Relaxed point defects in Ge3AsTe4 (Imm2)

Each is one defect in a periodic cell, named by the atoms that it adds and removes. Nearby atoms may have rearranged, and its site needn't be the most stable one. Unless it was free, the lattice is the bulk crystal's, which may come from another functional.

One interstitial H atom (As4Ge12HTe16), relaxed in r2SCAN+rVV10 with the lattice free:
33
Lattice="6.05 0.0333 -5.8885 -0.1114 -11.7287 5.8435 0.0046 23.3031 -23.6868" pbc="T T T"
Ge 5.958 20.325 -26.647
As 3.035 23.191 -26.54
Ge 2.919 20.319 -23.629
Te 3.264 17.555 -23.537
Ge 2.908 17.426 -20.766
Ge 5.885 14.512 -20.654
Te 0.097 17.502 -20.748
Te 5.971 11.708 -20.59
Te 3.092 14.645 -20.589
Ge 5.86 11.63 -17.794
Ge 2.9 14.522 -17.762
As 5.933 5.716 -17.71
Te 3.075 11.706 -17.698
Te 0.081 14.612 -17.622
Ge 5.931 8.701 -14.756
As 3.027 11.559 -14.693
Te 3.102 8.845 -14.629
Ge 2.789 8.652 -11.784
Te 2.647 5.883 -11.736
H 4.833 5.862 -11.685
Te 0.004 8.798 -11.718
Ge 2.81 5.776 -8.955
Ge 5.88 2.88 -8.81
Te 3.085 2.997 -8.753
Te 0.037 5.858 -8.795
Te 5.97 0.062 -8.745
Ge 5.87 -0.043 -5.951
Te 3.079 0.053 -5.853
Ge 2.947 2.861 -5.917
Te 0.128 2.99 -5.774
Te 3.118 -2.819 -2.797
As 0.206 -6.005 -0.002
Te 0.085 -2.903 0.113

One As vacancy (As5Ge18Te24), relaxed in r2SCAN+rVV10:
47
Lattice="-2.9649 5.8993 -8.9408 -2.9649 -5.8993 -8.9408 -5.9299 0 17.8817" pbc="T T T"
Te -5.958 0 -14.741
Ge -5.798 0 -11.903
Ge -5.794 -2.955 -8.951
Ge -5.794 2.955 -8.951
Te -3.025 -2.903 -8.799
As -8.909 0 -8.828
Te -6.063 0 -8.769
Te -3.025 2.903 -8.799
Ge -2.901 -2.956 -6.05
Ge -5.871 0 -5.996
Ge -2.901 2.956 -6.05
Te -5.997 -2.956 -5.798
Te -8.966 0 -5.825
Te -3.041 0 -5.762
Te -5.997 2.956 -5.798
Ge -5.837 -2.955 -2.986
As -8.894 0 -2.96
As -2.941 0 -3.042
Ge -5.837 2.955 -2.986
Te -3.023 -2.952 -2.821
Te -5.965 0 -2.827
Te -3.023 2.952 -2.821
Ge -8.829 -2.956 0.004
Ge -11.794 0 0.02
Ge -5.836 0 -0.005
Ge -8.829 2.956 0.004
Te -6.004 -2.954 0.169
Te -8.979 0 0.193
Te -3.049 0 0.153
Te -6.004 2.954 0.169
Ge -5.86 -2.94 2.965
Ge -5.86 2.94 2.965
Te -8.97 -2.948 3.139
As -8.905 0 3.148
As -2.956 0 3.1
Te -8.97 2.948 3.139
Te -5.95 0 3.153
Ge -8.815 -2.935 5.961
Te -8.965 0 6.048
Ge -5.841 0 5.983
Te -3.038 0 6.021
Ge -8.815 2.935 5.961
Te -5.996 -2.961 6.125
Te -5.996 2.961 6.125
Te -5.948 0 9.104
Ge -5.878 0 11.858
Te -5.93 0 15.051

One Ge vacancy (As6Ge17Te24), relaxed in r2SCAN+rVV10:
47
Lattice="-2.9649 5.8993 -8.9408 -2.9649 -5.8993 -8.9408 -5.9299 0 17.8817" pbc="T T T"
Te -5.943 0.121 -14.779
Ge -5.895 -0.099 -12.012
Ge -5.866 2.904 -8.995
Ge -5.856 -3.003 -8.949
As -2.962 -0.15 -8.877
Te -3.028 -2.847 -8.786
Te -5.93 0.075 -8.8
Te -2.995 3.035 -8.813
Ge -5.844 -0.123 -5.965
Ge -2.948 2.974 -5.963
Te -8.928 0.095 -5.863
Te -2.993 0.073 -5.876
Te -5.959 -2.87 -5.839
Te -5.977 3.035 -5.797
Ge -5.883 -3.01 -3.059
As -2.959 -0.136 -3.012
Te -3.003 -2.861 -2.855
As -8.881 -0.121 -2.87
Ge -5.863 2.889 -2.937
Te -3.004 3.018 -2.856
Te -5.927 0.083 -2.83
Ge -5.854 -0.076 0.029
Ge -8.849 2.878 0.037
Ge -8.834 -3.023 0.119
Te -5.961 -2.865 0.144
Te -8.939 0.083 0.09
Te -2.999 0.084 0.12
As -5.918 5.773 0.115
Te -5.994 3.041 0.168
Ge -5.917 -3.008 2.98
As -2.915 -0.149 3.029
Te -8.956 -2.852 3.131
As -8.927 -0.159 3.085
Te -5.948 0.088 3.133
Ge -5.94 2.907 3.074
Te -8.952 3.043 3.108
Ge -8.854 2.889 5.89
Ge -5.87 -0.07 5.975
Te -8.945 0.083 6.019
Te -5.969 -2.859 6.116
Te -3.002 0.092 6.055
Te -5.975 3.042 6.118
Ge -8.833 -3.011 6.199
Ge -8.831 5.794 8.992
Te -5.939 0.079 9.095
Ge -5.883 -0.131 11.966
Te -5.933 0.081 15.055
